Relaxed crystal structures

Sc3TiCo2 (Fd-3m), relaxed in r2SCAN:
{"group": "Fd-3m", "origin": 2, "cell": {"a": 11.796}, "sites": [["Sc", "48f", 0.3153, 0.125, 0.125], ["Ti", "16d", 0.5, 0.5, 0.5], ["Co", "32e", 0.2955, 0.2955, 0.2955]]}
